Relaxed point defects in Be2Ge2As3P (C2)

Each is one defect in a periodic cell, named by the atoms that it adds and removes. Nearby atoms may have rearranged, and its site needn't be the most stable one. Unless it was free, the lattice is the bulk crystal's, which may come from another functional.

One interstitial As atom (As19Be12Ge12P6, charge -1), loosely relaxed in r2SCAN:
49
Lattice="5.9919 8.0244 -0.0083 5.9919 -8.0244 -0.0083 4.7479 0 -9.5721" pbc="T T T"
As 10.712 1.437 -9.534
As 10.717 6.794 -9.535
Be 14.964 0.027 -8.883
Be 8.895 2.66 -8.927
Be 8.932 -2.662 -8.807
As 7.242 -4.084 -8.453
As 13.226 -1.325 -8.535
As 11.075 -3.58 -8.415
As 7.164 1.287 -8.445
Ge 11.292 -0.089 -7.739
Ge 11.315 5.269 -7.74
Ge 11.296 -5.618 -7.397
P 9.509 3.842 -7.258
P 9.505 -1.501 -7.09
P 9.47 -6.989 -7.047
Ge 7.736 5.234 -6.596
Ge 7.757 -5.468 -6.532
Ge 7.78 -0.03 -6.516
As 5.88 -1.386 -5.803
As 11.82 1.277 -5.82
Be 10.066 2.679 -5.568
As 5.945 3.925 -5.564
Be 10.144 -2.718 -5.386
Be 4.119 -0.076 -5.326
As 8.335 6.727 -4.756
As 8.343 -3.94 -4.749
As 8.347 1.531 -4.748
Be 12.561 -0.073 -4.162
Be 6.546 -2.704 -4.12
Be 6.623 2.66 -3.919
As 10.745 3.945 -3.92
As 10.808 -1.397 -3.702
As 4.86 1.277 -3.676
Ge 8.925 -5.466 -2.962
Ge 8.919 -0.028 -2.99
Ge 8.927 5.238 -2.92
P 7.211 -6.982 -2.438
P 7.191 -1.476 -2.431
P 7.175 3.836 -2.236
Ge 5.393 -5.591 -2.083
Ge 5.39 -0.089 -1.764
Ge 5.369 5.267 -1.755
As 5.618 -3.544 -1.061
As 9.439 -4.079 -1.043
As 3.451 -1.332 -0.983
As 9.525 1.285 -1.047
Be 7.746 -2.65 -0.701
Be 1.717 0.028 -0.614
Be 7.786 2.652 -0.565

One interstitial As atom (As19Be12Ge12P6, charge -3), loosely relaxed in r2SCAN:
49
Lattice="5.9919 8.0244 -0.0083 5.9919 -8.0244 -0.0083 4.7479 0 -9.5721" pbc="T T T"
As 10.741 1.399 -9.575
Be 8.898 -2.607 -9.054
Be 8.978 2.681 -8.957
Be 14.855 -0.042 -8.894
As 13.122 -1.458 -8.632
As 7.311 1.296 -8.523
As 13.175 3.996 -8.517
As 9.924 -5.418 -8.349
Ge 11.307 -0.105 -7.768
Ge 11.276 5.305 -7.831
P 9.501 3.895 -7.257
P 9.626 -1.633 -7.239
Ge 5.666 2.038 -6.907
P 14.905 0.502 -6.834
Ge 7.906 -0.167 -6.69
Ge 7.811 -5.481 -6.635
Ge 7.768 5.347 -6.624
As 5.951 -1.377 -5.91
As 11.742 1.352 -5.868
Be 4.674 0.404 -5.684
As 6.041 4.049 -5.654
Be 10.186 -2.738 -5.465
Be 10.03 2.704 -5.548
As 8.317 1.428 -4.852
As 8.394 6.977 -4.912
As 8.378 -3.935 -4.826
Be 6.547 -2.7 -4.202
Be 12.514 0.05 -4.207
Be 6.643 2.737 -3.973
As 10.715 4.023 -3.895
As 10.825 -1.376 -3.778
As 4.913 1.357 -3.702
Ge 8.773 5.306 -3.068
Ge 8.935 -5.436 -3.014
Ge 8.913 -0.034 -3.012
P 7.146 -1.511 -2.48
P 7.113 -6.815 -2.447
P 7.192 3.778 -2.227
Ge 5.331 -5.327 -1.99
Ge 5.369 -0.098 -1.829
Ge 5.41 5.268 -1.824
As 9.483 -4.059 -1.092
As 3.389 -1.31 -1.118
As 9.512 1.304 -1.049
Be 7.76 -2.687 -0.784
Be 1.704 0.1 -0.673
Be 7.772 2.63 -0.57
As 5.904 -3.721 -0.316
As 5.924 6.862 -0.026

One interstitial As atom (As19Be12Ge12P6, charge +2, atomic moments summing to 0.6 μB), loosely relaxed in r2SCAN:
49
Lattice="5.9919 8.0244 -0.0083 5.9919 -8.0244 -0.0083 4.7479 0 -9.5721" pbc="T T T"
As 10.585 1.42 -9.556
As 10.731 -3.852 -9.519
Be 8.93 -2.644 -8.922
Be 15.096 -0.08 -8.867
As 13.111 1.1 -8.919
Be 8.877 2.771 -8.846
As 7.19 -3.982 -8.481
As 13.161 -1.475 -8.475
As 7.215 1.323 -8.521
Ge 11.332 -5.402 -7.744
Ge 11.276 5.31 -7.712
Ge 11.144 -0.177 -7.64
P 9.581 -6.826 -7.131
P 9.404 -1.583 -7.112
P 9.533 3.867 -7.128
Ge 7.717 -0.05 -6.592
Ge 7.783 -5.386 -6.544
Ge 7.77 5.259 -6.484
As 5.847 -1.344 -5.803
As 11.851 1.31 -5.806
As 5.847 3.964 -5.796
Be 10.115 -2.695 -5.401
Be 4.127 0.014 -5.402
Be 10.131 2.686 -5.423
As 8.34 1.462 -4.809
As 8.338 -3.877 -4.725
As 8.341 6.841 -4.749
Be 6.564 -2.636 -4.117
Be 12.55 0.031 -4.105
Be 6.562 2.659 -4.128
As 10.845 -1.378 -3.751
As 10.829 4.017 -3.756
As 4.842 1.31 -3.729
Ge 8.887 -0.136 -3.088
Ge 8.956 -5.41 -2.957
Ge 8.938 5.311 -2.972
P 7.142 3.893 -2.454
P 7.185 -6.827 -2.385
P 7.146 -1.5 -2.374
Ge 5.547 -5.271 -1.834
Ge 5.374 -0.074 -1.837
Ge 5.378 5.292 -1.818
As 9.626 1.324 -1.294
As 3.487 -1.36 -1.037
As 3.51 3.985 -1.035
Be 7.759 -2.679 -0.678
Be 7.703 2.86 -0.729
Be 1.784 0.039 -0.65
As 6.044 6.769 -0.014

One interstitial As atom (As19Be12Ge12P6, charge -2, atomic moments summing to 0.5 μB), loosely relaxed in r2SCAN:
49
Lattice="5.9919 8.0244 -0.0083 5.9919 -8.0244 -0.0083 4.7479 0 -9.5721" pbc="T T T"
As 10.742 1.417 -9.579
Be 8.917 -2.61 -9.064
Be 8.976 2.682 -8.957
Be 14.829 -0.058 -8.945
As 13.113 -1.46 -8.64
As 7.302 1.301 -8.526
As 13.225 3.961 -8.504
As 9.937 -5.338 -8.275
Ge 11.296 -0.112 -7.788
Ge 11.297 5.285 -7.823
P 9.621 -1.634 -7.251
P 9.509 3.889 -7.259
P 14.921 0.599 -6.91
Ge 5.705 2.055 -6.868
Ge 7.896 -0.169 -6.688
Ge 7.652 -5.511 -6.555
Ge 7.797 5.364 -6.631
As 5.937 -1.369 -5.913
As 11.676 1.292 -5.835
Be 4.651 0.421 -5.679
As 6.066 4.08 -5.648
Be 10.18 -2.75 -5.482
Be 10.004 2.704 -5.534
As 8.424 6.973 -4.91
As 8.36 -3.941 -4.824
As 8.305 1.417 -4.827
Be 6.543 -2.685 -4.203
Be 12.527 0.008 -4.199
Be 6.645 2.757 -3.966
As 10.71 4.028 -3.892
As 10.829 -1.407 -3.78
As 4.907 1.379 -3.702
Ge 8.809 5.329 -3.058
Ge 8.922 -5.436 -3.007
Ge 8.93 -0.065 -3.023
P 7.147 -1.503 -2.48
P 7.114 -6.833 -2.449
P 7.21 3.82 -2.231
Ge 5.326 -5.356 -2.013
Ge 5.38 -0.076 -1.833
Ge 5.407 5.264 -1.821
As 3.411 -1.296 -1.115
As 9.503 1.295 -1.089
As 3.498 3.96 -1.084
Be 7.775 -2.693 -0.799
Be 1.703 0.09 -0.669
Be 7.786 2.634 -0.579
As 5.924 -3.763 -0.349
As 5.931 6.839 -0.021

One interstitial Be atom (As18Be13Ge12P6, charge +2), relaxed in r2SCAN:
49
Lattice="5.9919 8.0244 -0.0083 5.9919 -8.0244 -0.0083 4.7479 0 -9.5721" pbc="T T T"
Be 8.985 -2.686 -8.952
Be 14.974 -0.008 -8.938
Be 8.994 2.667 -8.92
As 13.269 -1.422 -8.562
As 7.263 1.295 -8.528
As 13.173 3.925 -8.487
Ge 11.354 -5.433 -7.783
Ge 11.333 -0.209 -7.816
Be 11.289 2.658 -7.764
Ge 11.318 5.39 -7.747
P 9.608 -6.89 -7.207
P 9.533 -1.558 -7.182
P 9.564 3.897 -7.176
Ge 7.902 -5.45 -6.56
Ge 7.811 -0.068 -6.609
Ge 7.712 5.301 -6.574
As 11.9 1.28 -5.938
As 5.929 -1.358 -5.803
As 5.882 3.937 -5.829
Be 10.16 -2.69 -5.446
Be 4.172 -0.009 -5.446
Be 10.154 2.698 -5.437
As 8.392 -3.918 -4.761
As 8.397 1.438 -4.804
As 8.38 6.791 -4.793
Be 6.606 -2.689 -4.123
Be 12.576 -0.028 -4.11
Be 6.615 2.652 -4.131
As 10.845 -1.39 -3.751
As 4.864 1.291 -3.756
As 10.864 3.973 -3.742
Ge 8.97 -5.445 -2.965
Ge 8.966 -0.074 -2.988
Ge 8.94 5.243 -2.99
P 7.189 -6.856 -2.412
P 7.22 -1.529 -2.4
P 7.182 3.818 -2.397
Ge 5.393 -0.16 -1.913
Ge 5.42 -5.434 -1.822
Ge 5.433 5.265 -1.828
As 3.507 -1.405 -1.067
As 9.531 1.28 -1.066
As 3.553 3.955 -1.052
Be 7.79 -2.714 -0.67
Be 1.811 0.012 -0.675
Be 7.784 2.623 -0.686
As 6 -3.925 -0.013
As 6.004 1.346 -0.045
As 6.017 6.812 -0.044

One interstitial Be atom (As18Be13Ge12P6, charge +1, atomic moments summing to 0.5 μB), loosely relaxed in r2SCAN:
49
Lattice="5.9919 8.0244 -0.0083 5.9919 -8.0244 -0.0083 4.7479 0 -9.5721" pbc="T T T"
Be 8.986 -2.673 -8.942
Be 14.961 -0.007 -8.947
Be 8.97 2.658 -8.925
As 13.243 -1.399 -8.556
As 7.244 1.285 -8.539
As 13.205 3.944 -8.497
Ge 11.357 -5.423 -7.774
Ge 11.315 -0.169 -7.825
Ge 11.301 5.356 -7.757
Be 11.372 2.64 -7.708
P 9.609 -6.893 -7.211
P 9.535 -1.552 -7.181
P 9.573 3.818 -7.209
Ge 7.905 -5.454 -6.561
Ge 7.799 -0.074 -6.612
Ge 7.77 5.319 -6.574
As 11.922 1.26 -5.893
As 5.911 -1.365 -5.814
As 5.902 3.97 -5.837
Be 10.166 -2.686 -5.452
Be 10.162 2.671 -5.452
Be 4.162 -0.002 -5.436
As 8.398 -3.929 -4.768
As 8.392 1.434 -4.805
As 8.368 6.822 -4.769
Be 6.605 -2.708 -4.15
Be 12.582 -0.033 -4.079
Be 6.606 2.661 -4.138
As 4.873 1.278 -3.75
As 10.855 3.964 -3.759
As 10.848 -1.397 -3.745
Ge 8.976 -5.452 -2.967
Ge 8.957 -0.09 -2.994
Ge 8.94 5.261 -2.994
P 7.186 -6.848 -2.396
P 7.225 -1.563 -2.433
P 7.184 3.826 -2.404
Ge 5.433 -0.164 -1.886
Ge 5.417 -5.422 -1.823
Ge 5.414 5.252 -1.821
As 3.515 -1.408 -1.072
As 9.521 1.284 -1.075
As 3.518 3.947 -1.043
Be 7.783 -2.694 -0.674
Be 1.805 -0.007 -0.678
Be 7.783 2.647 -0.684
As 5.998 -3.913 -0.011
As 5.974 1.42 -0.044
As 6.004 6.807 -0.047

One interstitial Ge atom (As18Be12Ge13P6, charge +2), loosely relaxed in r2SCAN:
49
Lattice="5.9919 8.0244 -0.0083 5.9919 -8.0244 -0.0083 4.7479 0 -9.5721" pbc="T T T"
As 10.743 1.456 -9.578
Be 8.972 2.686 -8.956
Be 9.047 -2.747 -8.948
Be 14.931 0.033 -8.893
Ge 7.17 -1.373 -8.567
As 13.223 -1.385 -8.555
As 7.226 1.355 -8.488
As 13.181 3.879 -8.513
Ge 11.352 -0.064 -7.791
Ge 11.282 -5.413 -7.748
Ge 11.18 5.148 -7.697
P 9.546 -6.859 -7.166
P 9.59 -1.469 -7.149
P 9.437 3.753 -7.141
Ge 7.738 5.274 -6.616
Ge 7.787 -5.448 -6.547
Ge 7.841 0.029 -6.437
As 11.866 1.276 -5.851
As 5.883 -1.377 -5.813
As 5.868 3.976 -5.838
Be 10.14 -2.679 -5.442
Be 4.148 -0.002 -5.44
Be 10.165 2.665 -5.424
As 8.366 -3.89 -4.789
As 8.359 6.784 -4.829
As 8.393 1.525 -4.66
Be 12.576 -0.021 -4.169
Be 6.598 -2.671 -4.118
Be 6.557 2.704 -4.121
As 10.849 -1.374 -3.761
As 4.855 1.307 -3.759
As 10.875 3.967 -3.762
Ge 8.918 5.214 -3.085
Ge 8.961 -5.41 -3.002
Ge 8.974 -0.084 -2.943
P 7.173 -6.825 -2.473
P 7.197 -1.503 -2.403
P 7.167 3.838 -2.399
Ge 5.496 -0.01 -1.852
Ge 5.402 5.265 -1.856
Ge 5.411 -5.423 -1.837
As 3.6 -1.385 -1.232
As 3.514 3.972 -1.065
As 9.54 1.292 -1.048
Be 1.777 0.073 -0.788
Be 7.787 -2.671 -0.678
Be 7.776 2.645 -0.703
As 6.042 -3.938 -0.028
As 5.921 6.754 -0.021

One interstitial Ge atom (As18Be12Ge13P6, charge +1, atomic moments summing to 0.5 μB), loosely relaxed in r2SCAN:
49
Lattice="5.9919 8.0244 -0.0083 5.9919 -8.0244 -0.0083 4.7479 0 -9.5721" pbc="T T T"
As 10.747 1.463 -9.576
Be 9.071 -2.781 -8.959
Be 14.925 0.042 -8.878
Be 8.961 2.673 -8.947
Ge 7.193 -1.425 -8.623
As 13.224 -1.372 -8.544
As 7.221 1.333 -8.513
As 13.198 3.894 -8.523
Ge 11.333 -0.071 -7.784
Ge 11.306 -5.41 -7.728
Ge 11.166 5.16 -7.704
P 9.555 -6.858 -7.159
P 9.581 -1.511 -7.171
P 9.427 3.738 -7.132
Ge 7.768 -5.462 -6.561
Ge 7.738 5.271 -6.61
Ge 7.857 0.029 -6.465
As 11.85 -4.029 -5.815
As 5.891 -1.365 -5.824
As 11.851 1.264 -5.834
Be 10.121 -2.678 -5.442
Be 4.162 0.004 -5.446
Be 10.158 2.663 -5.405
As 8.349 -3.889 -4.798
As 8.37 6.789 -4.829
As 8.385 1.543 -4.64
Be 12.576 -0.037 -4.165
Be 6.597 -2.651 -4.123
Be 6.563 2.719 -4.109
As 10.847 -1.381 -3.772
As 4.866 1.323 -3.779
As 4.897 -4.053 -3.748
Ge 8.921 5.214 -3.08
Ge 8.955 -5.41 -3.01
Ge 8.981 -0.067 -2.94
P 7.171 -6.837 -2.475
P 7.203 -1.489 -2.408
P 7.167 3.839 -2.391
Ge 5.493 -0.001 -1.864
Ge 5.394 5.269 -1.851
Ge 5.416 -5.427 -1.826
As 3.595 -1.391 -1.221
As 3.505 3.964 -1.062
As 9.534 1.297 -1.029
Be 1.761 0.072 -0.784
Be 7.797 -2.656 -0.683
Be 7.775 2.653 -0.692
As 6.071 -3.94 -0.025
As 5.91 6.777 -0.03

P in place of one Be atom (As18Be11Ge12P7, charge +3), relaxed in r2SCAN:
48
Lattice="5.9919 8.0244 -0.0083 5.9919 -8.0244 -0.0083 4.7479 0 -9.5721" pbc="T T T"
As 10.73 -3.908 -9.574
Be 8.963 -2.678 -8.908
Be 14.956 -0.056 -8.944
Be 8.961 2.668 -8.945
As 13.21 -1.375 -8.559
As 7.241 1.29 -8.553
As 13.238 3.959 -8.543
Ge 11.287 5.228 -7.85
Ge 11.4 -5.391 -7.782
Ge 11.316 -0.074 -7.794
P 9.55 -6.823 -7.22
P 9.556 -1.506 -7.198
P 9.554 3.816 -7.198
Ge 7.794 5.251 -6.691
Ge 7.723 -5.4 -6.568
Ge 7.848 -0.01 -6.626
As 5.979 -1.452 -5.892
As 11.851 1.291 -5.865
As 5.896 4 -5.841
Be 10.157 -2.646 -5.468
Be 10.14 2.677 -5.454
P 4.167 0.001 -5.434
As 8.362 -3.859 -4.822
As 8.383 1.443 -4.774
As 8.276 6.739 -4.772
Be 6.637 2.698 -4.194
Be 6.559 -2.689 -4.067
Be 12.535 0.071 -4.133
As 10.856 -1.383 -3.754
As 4.853 1.365 -3.658
As 10.848 3.945 -3.747
Ge 8.843 -5.37 -2.983
Ge 8.966 -0.078 -2.966
Ge 8.984 5.221 -2.934
P 7.16 -6.857 -2.391
P 7.197 -1.517 -2.398
P 7.165 3.827 -2.415
Ge 5.406 -5.428 -1.801
Ge 5.425 -0.141 -1.772
Ge 5.411 5.273 -1.838
As 3.526 3.969 -1.068
As 3.502 -1.393 -1.042
As 9.519 1.298 -1.041
Be 7.772 -2.691 -0.669
Be 1.783 -0.006 -0.666
Be 7.776 2.666 -0.678
As 5.99 1.454 -0.027
As 5.999 6.788 -0.036

P in place of one Be atom (As18Be11Ge12P7, charge +1), relaxed in r2SCAN:
48
Lattice="5.9919 8.0244 -0.0083 5.9919 -8.0244 -0.0083 4.7479 0 -9.5721" pbc="T T T"
As 10.723 1.381 -9.566
Be 14.977 0.005 -8.971
Be 8.963 -2.671 -8.91
Be 8.978 2.668 -8.939
As 7.24 1.316 -8.569
As 13.271 -1.366 -8.494
As 13.213 3.967 -8.542
Ge 11.417 -5.262 -7.885
Ge 11.326 -0.119 -7.752
Ge 11.288 5.269 -7.812
P 9.651 -6.646 -7.422
P 9.548 -1.531 -7.172
P 9.564 3.826 -7.189
Ge 7.788 -5.405 -6.624
Ge 7.822 -0.009 -6.636
Ge 7.817 5.271 -6.565
As 5.938 -1.372 -5.872
As 5.904 3.993 -5.859
As 11.928 1.258 -5.844
P 4.046 0.06 -5.555
Be 10.199 2.67 -5.463
Be 10.143 -2.674 -5.445
As 8.334 -3.879 -4.816
As 8.403 1.467 -4.811
As 8.261 6.577 -4.56
Be 6.623 2.674 -4.191
Be 6.534 -2.655 -4.084
Be 12.566 -0.022 -4.111
As 10.843 -1.388 -3.749
As 4.868 1.347 -3.711
As 10.827 3.955 -3.725
Ge 8.882 -5.397 -2.997
Ge 8.953 -0.05 -2.996
Ge 8.877 5.086 -2.848
P 7.171 -6.864 -2.394
P 7.205 -1.474 -2.422
P 7.093 3.682 -2.338
Ge 5.424 -5.41 -1.802
Ge 5.379 -0.145 -1.819
Ge 5.406 5.241 -1.837
As 9.507 1.302 -1.056
As 3.509 3.971 -1.064
As 3.477 -1.427 -1.031
Be 7.822 -2.608 -0.698
Be 1.786 -0.005 -0.667
Be 7.732 2.595 -0.61
As 6.024 -3.778 -0.092
As 5.997 6.784 -0.042

P in place of one Be atom (As18Be11Ge12P7, charge +2, atomic moments summing to 0.5 μB), loosely relaxed in r2SCAN:
48
Lattice="5.9919 8.0244 -0.0083 5.9919 -8.0244 -0.0083 4.7479 0 -9.5721" pbc="T T T"
As 10.735 1.42 -9.575
Be 14.965 -0.028 -8.956
Be 8.961 -2.672 -8.916
Be 8.969 2.667 -8.942
As 7.24 1.302 -8.559
As 13.238 -1.375 -8.531
As 13.224 3.965 -8.541
Ge 11.398 -5.335 -7.836
Ge 11.327 -0.096 -7.769
Ge 11.289 5.251 -7.829
P 9.601 -6.742 -7.317
P 9.56 -1.52 -7.19
P 9.557 3.823 -7.195
Ge 7.758 -5.404 -6.595
Ge 7.847 -0.013 -6.632
Ge 7.79 5.247 -6.636
As 5.974 -1.409 -5.883
As 11.887 1.281 -5.853
As 5.891 3.987 -5.855
Be 10.148 -2.66 -5.458
P 4.125 0.036 -5.481
Be 10.168 2.678 -5.459
As 8.349 -3.872 -4.817
As 8.396 1.455 -4.791
As 8.214 6.63 -4.671
Be 6.641 2.698 -4.19
Be 6.552 -2.671 -4.077
Be 12.534 0.026 -4.121
As 10.838 -1.386 -3.748
As 4.884 1.368 -3.675
As 10.839 3.956 -3.739
Ge 8.872 -5.388 -2.991
Ge 8.953 -0.064 -2.978
Ge 8.93 5.162 -2.899
P 7.167 -6.86 -2.396
P 7.199 -1.497 -2.408
P 7.138 3.764 -2.373
Ge 5.414 -5.42 -1.805
Ge 5.411 -0.134 -1.789
Ge 5.408 5.258 -1.835
As 3.518 3.968 -1.066
As 3.493 -1.403 -1.046
As 9.513 1.301 -1.05
Be 7.793 -2.654 -0.685
Be 1.785 -0.004 -0.669
Be 7.755 2.634 -0.644
As 5.999 -3.848 -0.05
As 5.999 6.788 -0.038

As in place of one Be atom (As19Be11Ge12P6, charge +3), loosely relaxed in r2SCAN:
48
Lattice="5.9919 8.0244 -0.0083 5.9919 -8.0244 -0.0083 4.7479 0 -9.5721" pbc="T T T"
As 10.746 1.446 -9.577
Be 14.95 -0.055 -8.974
Be 8.964 -2.677 -8.911
Be 8.962 2.664 -8.94
As 13.214 -1.373 -8.552
As 7.236 1.291 -8.551
As 13.234 3.96 -8.559
Ge 11.289 5.221 -7.865
Ge 11.387 -5.382 -7.798
Ge 11.327 -0.076 -7.777
P 9.522 -6.782 -7.299
P 9.57 -1.511 -7.199
P 9.555 3.814 -7.198
Ge 7.782 5.234 -6.691
Ge 7.722 -5.383 -6.582
Ge 7.864 -0.017 -6.633
As 6.045 -1.508 -5.912
As 11.863 1.298 -5.86
As 5.885 3.988 -5.85
Be 10.156 -2.651 -5.465
Be 10.143 2.676 -5.455
As 4.17 -0.012 -5.425
As 8.367 -3.87 -4.813
As 8.379 1.446 -4.783
As 8.21 6.69 -4.748
Be 6.646 2.716 -4.188
Be 6.572 -2.697 -4.059
Be 12.523 0.075 -4.123
As 10.851 -1.383 -3.756
As 10.851 3.947 -3.752
As 4.885 1.41 -3.593
Ge 8.855 -5.367 -2.967
Ge 8.96 -0.078 -2.981
Ge 8.984 5.212 -2.921
P 7.16 -6.85 -2.388
P 7.194 -1.507 -2.395
P 7.164 3.83 -2.402
Ge 5.397 -5.426 -1.804
Ge 5.428 -0.133 -1.754
Ge 5.401 5.27 -1.837
As 9.507 1.293 -1.06
As 3.517 3.976 -1.05
As 3.501 -1.388 -1.038
Be 7.772 -2.676 -0.669
Be 1.782 0 -0.667
Be 7.771 2.657 -0.678
As 5.986 -3.896 -0.016
As 6.001 6.792 -0.041

As in place of one Be atom (As19Be11Ge12P6, charge +1), loosely relaxed in r2SCAN:
48
Lattice="5.9919 8.0244 -0.0083 5.9919 -8.0244 -0.0083 4.7479 0 -9.5721" pbc="T T T"
As 10.76 1.417 -9.525
Be 14.921 -0.015 -9.035
Be 8.964 -2.673 -8.92
Be 8.968 2.662 -8.925
As 7.222 1.301 -8.556
As 13.198 3.984 -8.56
As 13.232 -1.376 -8.515
Ge 11.35 -5.338 -7.865
Ge 11.287 5.265 -7.834
Ge 11.342 -0.094 -7.729
P 9.482 -6.632 -7.532
P 9.57 -1.522 -7.188
P 9.56 3.826 -7.191
Ge 7.749 -5.371 -6.632
Ge 7.831 -0.044 -6.642
Ge 7.776 5.227 -6.624
As 6.059 -1.519 -5.878
As 5.874 3.952 -5.868
As 11.91 1.287 -5.834
Be 10.149 -2.677 -5.454
As 4.115 0.028 -5.467
Be 10.169 2.668 -5.461
As 8.378 -3.915 -4.789
As 8.378 1.452 -4.827
As 8.18 6.597 -4.658
Be 6.642 2.704 -4.169
Be 6.599 -2.721 -4.064
Be 12.539 0.019 -4.108
As 10.83 -1.382 -3.755
As 10.844 3.95 -3.743
As 4.943 1.411 -3.515
Ge 8.933 -0.062 -3.027
Ge 8.917 -5.404 -2.945
Ge 8.95 5.179 -2.89
P 7.177 -6.862 -2.385
P 7.204 -1.498 -2.406
P 7.155 3.779 -2.374
Ge 5.411 -5.422 -1.808
Ge 5.409 5.265 -1.835
Ge 5.437 -0.122 -1.731
As 9.48 1.293 -1.109
As 3.501 -1.385 -1.035
As 3.517 3.99 -1.033
Be 7.807 -2.629 -0.686
Be 1.777 -0.001 -0.662
Be 7.753 2.636 -0.65
As 6.018 -3.822 -0.076
As 5.98 6.804 -0.037

As in place of one Be atom (As19Be11Ge12P6, charge +2, atomic moments summing to 0.5 μB), loosely relaxed in r2SCAN:
48
Lattice="5.9919 8.0244 -0.0083 5.9919 -8.0244 -0.0083 4.7479 0 -9.5721" pbc="T T T"
As 10.751 1.432 -9.549
Be 14.936 -0.028 -8.998
Be 8.962 -2.669 -8.918
Be 8.965 2.667 -8.934
As 7.233 1.295 -8.556
As 13.214 3.975 -8.562
As 13.225 -1.374 -8.536
Ge 11.37 -5.363 -7.839
Ge 11.341 -0.085 -7.755
Ge 11.29 5.245 -7.845
P 9.502 -6.704 -7.404
P 9.574 -1.511 -7.196
P 9.558 3.821 -7.194
Ge 7.779 5.232 -6.661
Ge 7.727 -5.377 -6.606
Ge 7.849 -0.033 -6.641
As 6.067 -1.519 -5.893
As 5.879 3.967 -5.864
As 11.88 1.292 -5.846
Be 10.154 -2.663 -5.463
Be 10.154 2.673 -5.455
As 4.146 -0.001 -5.447
As 8.379 -3.895 -4.8
As 8.38 1.445 -4.804
As 8.176 6.639 -4.704
Be 6.646 2.711 -4.179
Be 6.59 -2.716 -4.061
Be 12.523 0.045 -4.114
As 10.833 -1.384 -3.752
As 10.844 3.95 -3.743
As 4.918 1.412 -3.557
Ge 8.888 -5.391 -2.956
Ge 8.945 -0.07 -2.999
Ge 8.96 5.2 -2.91
P 7.17 -6.86 -2.388
P 7.197 -1.503 -2.402
P 7.16 3.804 -2.387
Ge 5.411 -5.426 -1.807
Ge 5.41 5.273 -1.831
Ge 5.433 -0.125 -1.742
As 9.497 1.297 -1.085
As 3.502 -1.385 -1.042
As 3.519 3.986 -1.046
Be 7.788 -2.654 -0.678
Be 1.779 -0.002 -0.665
Be 7.761 2.645 -0.663
As 5.996 -3.858 -0.048
As 5.99 6.801 -0.033

Be in place of one P atom (As18Be13Ge12P5, charge +1), loosely relaxed in r2SCAN:
48
Lattice="5.9919 8.0244 -0.0083 5.9919 -8.0244 -0.0083 4.7479 0 -9.5721" pbc="T T T"
As 10.76 -3.926 -9.545
Be 14.9 -0.193 -9.207
Be 8.969 -2.72 -8.896
Be 8.991 2.676 -8.932
As 13.208 -1.358 -8.476
As 7.295 1.299 -8.549
As 13.222 3.94 -8.506
Ge 11.333 -5.574 -7.785
Ge 11.294 -0.053 -7.752
Ge 11.318 5.241 -7.776
Be 9.52 -6.686 -7.215
P 9.555 -1.519 -7.189
P 9.551 3.833 -7.188
Ge 7.76 -5.554 -6.588
Ge 7.812 -0.061 -6.62
Ge 7.781 5.237 -6.601
As 5.907 -1.372 -5.891
As 5.878 3.927 -5.87
As 11.803 1.311 -5.823
Be 10.139 -2.722 -5.48
Be 10.107 2.681 -5.437
Be 4.22 -0.201 -5.175
As 8.35 -3.921 -4.818
As 8.343 1.444 -4.785
As 8.321 6.79 -4.803
Be 6.582 -2.696 -4.139
Be 12.539 0.011 -4.149
Be 6.572 2.672 -4.147
As 10.838 -1.4 -3.752
As 4.83 1.321 -3.734
As 10.837 3.978 -3.742
Ge 8.914 -5.408 -2.995
Ge 8.945 -0.095 -2.999
Ge 8.95 5.265 -2.967
P 7.181 -6.862 -2.404
P 7.182 -1.514 -2.4
P 7.181 3.836 -2.405
Ge 5.45 -5.403 -1.81
Ge 5.416 -0.095 -1.804
Ge 5.412 5.261 -1.839
As 3.525 -1.4 -1.053
As 9.531 1.33 -1.068
As 3.527 3.974 -1.06
Be 7.787 -2.692 -0.661
Be 1.819 0.005 -0.658
Be 7.785 2.679 -0.654
As 6.016 1.447 -0.018
As 6.034 6.788 -0.008

Be in place of one P atom (As18Be13Ge12P5, charge -1), relaxed in r2SCAN:
48
Lattice="5.9919 8.0244 -0.0083 5.9919 -8.0244 -0.0083 4.7479 0 -9.5721" pbc="T T T"
As 10.765 -3.883 -9.579
As 10.747 6.798 -9.568
Be 8.965 -2.678 -8.928
Be 8.976 2.678 -8.926
Be 14.965 -0.165 -8.843
As 13.188 -1.41 -8.53
As 7.236 1.349 -8.513
As 13.217 3.979 -8.523
Ge 11.236 -5.473 -7.757
Ge 11.318 -0.058 -7.763
Ge 11.336 5.265 -7.779
Be 9.551 -6.72 -7.196
P 9.552 -1.497 -7.189
P 9.554 3.856 -7.19
Ge 7.869 -5.471 -6.625
Ge 7.786 -0.057 -6.614
Ge 7.768 5.265 -6.601
As 11.873 1.35 -5.866
As 5.89 3.975 -5.859
As 5.92 -1.413 -5.848
Be 4.141 -0.17 -5.523
Be 10.141 -2.679 -5.448
Be 10.131 2.68 -5.45
As 8.342 -3.883 -4.8
As 8.361 1.445 -4.773
As 8.359 6.794 -4.807
Be 12.568 0.028 -4.163
Be 6.557 2.665 -4.16
Be 6.589 -2.686 -4.115
As 4.798 1.286 -3.868
As 10.852 -1.367 -3.734
As 10.831 3.965 -3.731
Ge 8.934 -5.41 -3.025
Ge 8.923 5.262 -2.988
Ge 8.964 -0.064 -2.936
P 7.178 -6.846 -2.403
P 7.179 -1.498 -2.405
P 7.178 3.8 -2.403
Ge 5.394 -0.062 -1.872
Ge 5.421 -5.411 -1.78
Ge 5.434 5.265 -1.815
As 3.507 -1.367 -1.074
As 3.528 3.965 -1.074
As 9.557 1.284 -0.939
Be 7.767 -2.685 -0.688
Be 1.789 0.029 -0.642
Be 7.8 2.668 -0.644
As 5.999 1.445 -0.032
